Relaxed point defects in NiAl (Pm-3m)

Each is one defect in a periodic cell, named by the atoms that it adds and removes. Nearby atoms may have rearranged, and its site needn't be the most stable one. Unless it was free, the lattice is the bulk crystal's, which may come from another functional.

One Ni vacancy (Al32Ni31), relaxed in r2SCAN:
63
Lattice="5.7267 -5.7267 -5.7267 5.7267 5.7267 -5.7267 5.7267 5.7267 5.7267" pbc="T T T"
Ni 8.611 0 -8.611
Al 7.167 -1.427 -7.167
Al 7.167 1.427 -7.167
Al 10.013 1.44 -7.154
Ni 5.727 -2.82 -5.727
Ni 5.727 0 -5.727
Ni 8.59 0 -5.727
Ni 5.727 2.82 -5.727
Ni 8.569 2.885 -5.727
Ni 11.453 2.863 -5.727
Al 4.327 -4.327 -4.327
Al 4.286 -1.427 -4.286
Al 7.167 -1.427 -4.286
Al 4.286 1.427 -4.286
Al 7.167 1.427 -4.286
Al 10.013 1.44 -4.3
Al 4.327 4.327 -4.327
Al 7.126 4.327 -4.327
Al 10.026 4.286 -4.286
Al 12.88 4.286 -4.286
Ni 2.863 -2.863 -2.863
Ni 5.727 -2.885 -2.885
Ni 5.727 0 -2.863
Ni 2.863 2.863 -2.863
Ni 5.727 2.885 -2.885
Ni 8.59 2.863 -2.863
Ni 8.569 5.727 -2.885
Ni 11.453 5.727 -2.863
Ni 2.842 0 -2.842
Ni 8.611 0 -2.842
Ni 11.453 2.842 -2.842
Ni 5.727 5.727 -2.82
Al 1.399 -1.399 -1.399
Al 4.3 -1.44 -1.44
Al 7.154 -1.44 -1.44
Al 1.399 1.399 -1.399
Al 4.3 1.44 -1.44
Al 7.154 1.44 -1.44
Al 10.054 1.399 -1.399
Al 4.286 4.286 -1.427
Al 7.167 4.286 -1.427
Al 10.013 4.3 -1.44
Al 7.167 7.167 -1.427
Al 10.013 7.154 -1.44
Ni 2.907 0 0
Ni 5.727 0 0
Ni 8.546 0 0
Ni 2.842 2.842 0
Ni 8.611 2.842 0
Ni 5.727 2.863 0
Ni 5.727 5.727 0
Ni 8.59 5.727 0
Ni 8.611 8.611 0
Al 1.399 1.399 1.399
Al 4.3 1.44 1.44
Al 7.154 1.44 1.44
Al 4.286 4.286 1.427
Al 7.167 4.286 1.427
Al 7.167 7.167 1.427
Ni 5.727 5.727 2.82
Ni 2.863 2.863 2.863
Ni 5.727 2.885 2.885
Al 4.327 4.327 4.327

One Al vacancy (Al31Ni32), relaxed in r2SCAN:
63
Lattice="5.7267 -5.7267 -5.7267 5.7267 5.7267 -5.7267 5.7267 5.7267 5.7267" pbc="T T T"
Ni 8.596 -0.001 -8.589
Al 7.158 1.432 -7.158
Al 10.031 1.432 -7.167
Al 7.158 -1.441 -7.149
Ni 5.74 -2.876 -5.714
Ni 8.591 -0.006 -5.727
Ni 8.591 2.87 -5.727
Ni 11.453 2.864 -5.733
Al 4.325 -4.295 -4.295
Al 7.158 -1.462 -4.295
Al 4.304 -1.441 -4.295
Al 4.295 1.432 -4.295
Al 7.158 1.432 -4.295
Al 10.022 1.432 -4.295
Al 4.304 4.304 -4.295
Al 7.158 4.325 -4.295
Al 10.013 4.304 -4.295
Al 12.885 4.295 -4.295
Ni 2.87 -2.863 -2.863
Ni 5.74 -2.876 -2.876
Ni 2.864 -0.001 -2.857
Ni 5.726 -0.006 -2.863
Ni 8.591 -0.006 -2.863
Ni 2.864 2.864 -2.857
Ni 5.726 2.87 -2.863
Ni 8.591 2.87 -2.863
Ni 11.453 2.864 -2.857
Ni 5.74 5.74 -2.876
Ni 8.577 5.74 -2.876
Ni 11.447 5.726 -2.863
Al 7.158 7.158 -1.462
Al 1.432 -1.423 -1.423
Al 4.295 -1.432 -1.432
Al 7.158 -1.441 -1.441
Al 1.432 1.432 -1.401
Al 4.286 1.432 -1.423
Al 7.158 1.432 -1.432
Al 10.031 1.432 -1.423
Al 4.295 4.295 -1.432
Al 7.158 4.304 -1.441
Al 10.022 4.295 -1.432
Al 10.013 7.158 -1.441
Ni 0.013 0.013 0.013
Ni 2.85 0.013 0.013
Ni 5.721 -0.001 -0.001
Ni 8.596 -0.001 -0.001
Ni 2.85 2.85 0.013
Ni 5.721 2.864 -0.001
Ni 8.596 2.864 -0.001
Ni 5.726 5.726 -0.006
Ni 8.591 5.726 -0.006
Ni 11.453 5.721 -0.001
Ni 8.591 8.591 -0.006
Ni 11.453 8.596 -0.001
Al 4.265 1.432 1.432
Al 7.158 1.432 1.432
Al 4.286 4.286 1.432
Al 7.158 4.295 1.432
Al 7.158 7.158 1.432
Ni 2.85 2.85 2.85
Ni 5.721 2.864 2.864
Ni 5.726 5.726 2.87
Al 4.295 4.295 4.295
